Relaxed crystal structures

CsSn2Cl5 (I4/mcm), relaxed in PBEsol:
{"group": "I4/mcm", "cell": {"a": 7.918, "c": 15.107}, "sites": [["Cs", "4a", 0, 0, 0.25], ["Sn", "8h", 0.1716, 0.6716, 0], ["Cl", "4c", 0, 0, 0], ["Cl", "16l", 0.6621, 0.1621, 0.1222]]}

Cs3CoCl5 (I4/mcm), relaxed in r2SCAN+rVV10:
{"group": "I4/mcm", "cell": {"a": 9.085, "c": 14.381}, "sites": [["Cs", "4a", 0, 0, 0.25], ["Cs", "8h", 0.6612, 0.1612, 0], ["Co", "4b", 0, 0.5, 0.25], ["Cl", "4c", 0, 0, 0], ["Cl", "16l", 0.142, 0.642, 0.1583]]}

Cs3Si2Cl11 (P-42m), relaxed in r2SCAN+rVV10:
{"group": "P-42m", "cell": {"a": 4.981, "c": 21.027}, "sites": [["Cl", "1a", 0, 0, 0], ["Cs", "1d", 0.5, 0.5, 0], ["Cs", "2g", 0, 0, 0.1616], ["Cl", "2h", 0.5, 0.5, 0.1646], ["Si", "2g", 0, 0, 0.3742], ["Cl", "4n", 0.231, 0.231, 0.3169], ["Cl", "4n", 0.232, 0.232, 0.5692]]}

Cs3GaCl6 (C2221), relaxed in r2SCAN+rVV10:
{"group": "C222_1", "cell": {"a": 5.895, "b": 37.168, "c": 5.895}, "sites": [["Cs", "4a", 0.2503, 0, 0], ["Cs", "8c", 0.2664, 0.1089, -0.0163], ["Ga", "4b", 0, 0.1963, 0.25], ["Cl", "8c", 0.7541, 0.0543, 0.0038], ["Cl", "8c", 0.2142, 0.1581, 0.4644], ["Cl", "8c", 0.2311, 0.2203, 0.019]]}

CsCu2Cl3 (Cmcm), relaxed in HSE06:
{"group": "Cmcm", "cell": {"a": 9.802, "b": 12.744, "c": 5.418}, "sites": [["Cs", "4c", 0, 0.7007, 0.25], ["Cu", "8e", 0.1702, 0, 0], ["Cl", "4c", 0, 0.0987, 0.25], ["Cl", "8g", 0.2811, 0.8827, 0.25]]}

Cs4AuCl5 (Amm2), relaxed in r2SCAN+rVV10:
{"group": "Amm2", "cell": {"a": 38.545, "b": 5.841, "c": 5.785}, "sites": [["Cs", "4c", 0.0528, 0, 0.5057], ["Cs", "4c", 0.1584, 0, 0.5048], ["Cs", "4c", 0.264, 0, 0.5031], ["Cs", "4c", 0.3695, 0, 0.5], ["Au", "4c", 0.4604, 0, 0.2725], ["Cl", "2a", 0, 0, 0.0058], ["Cl", "4c", 0.1056, 0, 0.0054], ["Cl", "4c", 0.2112, 0, 0.0039], ["Cl", "4c", 0.3168, 0, 0.0016], ["Cl", "4c", 0.4185, 0, -0.0087], ["Cl", "2b", 0.5, 0, 0.5717]]}

Cs4CuCl5 (Amm2), relaxed in r2SCAN+rVV10:
{"group": "Amm2", "cell": {"a": 37.944, "b": 5.777, "c": 5.797}, "sites": [["Cs", "4c", 0.0538, 0, 0.5], ["Cs", "4c", 0.1613, 0, 0.5001], ["Cs", "4c", 0.2689, 0, 0.5001], ["Cs", "4c", 0.3763, 0, 0.5004], ["Cu", "4c", 0.4665, 0, 0.2483], ["Cl", "2a", 0, 0, 0], ["Cl", "4c", 0.1075, 0, 0], ["Cl", "4c", 0.2151, 0, 0.0001], ["Cl", "4c", 0.3226, 0, 0.0001], ["Cl", "4c", 0.4271, 0, -0.0103], ["Cl", "2b", 0.5, 0, 0.5438]]}

Cs7Ag2Cl10 (I-4m2), relaxed in r2SCAN+rVV10:
{"group": "I-4m2", "cell": {"a": 4.096, "c": 72.078}, "sites": [["Cs", "2a", 0, 0, 0], ["Cs", "4e", 0, 0, 0.0566], ["Cs", "4e", 0, 0, 0.1132], ["Cs", "4e", 0, 0, 0.1698], ["Ag", "4f", 0, 0.5, 0.2196], ["Cl", "4e", 0, 0, 0.4717], ["Cl", "4e", 0, 0, 0.4151], ["Cl", "4e", 0, 0, 0.3586], ["Cl", "4e", 0, 0, 0.3035], ["Cl", "4e", 0, 0, 0.2371]]}

Cs7Cu2Cl11 (Pmm2), relaxed in r2SCAN+rVV10:
{"group": "Pmm2", "cell": {"a": 36.27, "b": 4.107, "c": 4.121}, "sites": [["Cs", "1a", 0, 0, 0], ["Cs", "2e", 0.1122, 0, 0.0002], ["Cs", "2e", 0.2244, 0, 0.0007], ["Cs", "2e", 0.3363, 0, 0.0005], ["Cu", "2f", 0.4441, 0.5, 0.6647], ["Cl", "2f", 0.0561, 0.5, 0.5001], ["Cl", "2f", 0.1683, 0.5, 0.5004], ["Cl", "2f", 0.2804, 0.5, 0.5006], ["Cl", "2f", 0.386, 0.5, 0.4994], ["Cl", "2e", 0.4444, 0, 0.9007], ["Cl", "1d", 0.5, 0.5, 0.4425]]}

Cs6Cu3Cl10 (P1), relaxed in r2SCAN+rVV10:
{"group": "P1", "cell": {"a": 4.065, "b": 4.111, "c": 32.769, "alpha": 90, "beta": 90.14, "gamma": 89.93}, "sites": [["Cs", "1a", 0, 0, 0], ["Cs", "1a", 0.0021, -0.0009, 0.1245], ["Cs", "1a", 0.0043, -0.0011, 0.2491], ["Cs", "1a", 0.0066, -0.0011, 0.3737], ["Cs", "1a", 0.0091, -0.0009, 0.4984], ["Cs", "1a", 0.0116, -0.0004, 0.6228], ["Cu", "1a", 0.505, 0.6898, 0.741], ["Cu", "1a", 0.2304, 0.9946, 0.809], ["Cu", "1a", 0.9797, 0.501, 0.9018], ["Cl", "1a", 0.5011, 0.4993, 0.061], ["Cl", "1a", 0.5035, 0.4988, 0.1856], ["Cl", "1a", 0.5055, 0.499, 0.3102], ["Cl", "1a", 0.5078, 0.4993, 0.4348], ["Cl", "1a", 0.5103, 0.4995, 0.5593], ["Cl", "1a", 0.5127, 0.4969, 0.6782], ["Cl", "1a", 0.0043, 0.9744, 0.7446], ["Cl", "1a", 0.4967, 0.4937, 0.8074], ["Cl", "1a", 0.0032, 0.0005, 0.8719], ["Cl", "1a", 0.4969, 0.5004, 0.9395]]}

Cs6Cu3Cl10 (C2), relaxed in r2SCAN+rVV10:
{"group": "C2", "cell": {"a": 5.81, "b": 5.814, "c": 32.529, "beta": 90.06}, "sites": [["Cs", "4c", 0.2478, 0.0002, 0.6534], ["Cs", "4c", 0.2486, 0.0001, 0.7784], ["Cs", "4c", 0.2494, 0, 0.9035], ["Cu", "2a", 0, 0.75, 0], ["Cu", "4c", 0.1577, 0.4259, 0.5346], ["Cl", "4c", 0.2383, 0.5269, 0.4689], ["Cl", "4c", 0.2482, 0.5002, 0.7182], ["Cl", "4c", 0.249, 0.5001, 0.8433], ["Cl", "4c", 0.2486, 0.5014, 0.5989], ["Cl", "4c", 0.2498, 0.5, 0.9652]]}

Cs6Cu3Cl10 (Fmmm), relaxed in r2SCAN+rVV10:
{"group": "Fmmm", "cell": {"a": 7.074, "b": 21.345, "c": 16.589}, "sites": [["Cs", "8i", 0, 0, 0.363], ["Cs", "16m", 0, 0.3416, 0.3497], ["Cu", "4a", 0, 0, 0], ["Cu", "8h", 0, 0.3499, 0], ["Cl", "16o", 0.233, 0.0811, 0], ["Cl", "8i", 0, 0, 0.165], ["Cl", "16m", 0, 0.3194, 0.1304]]}
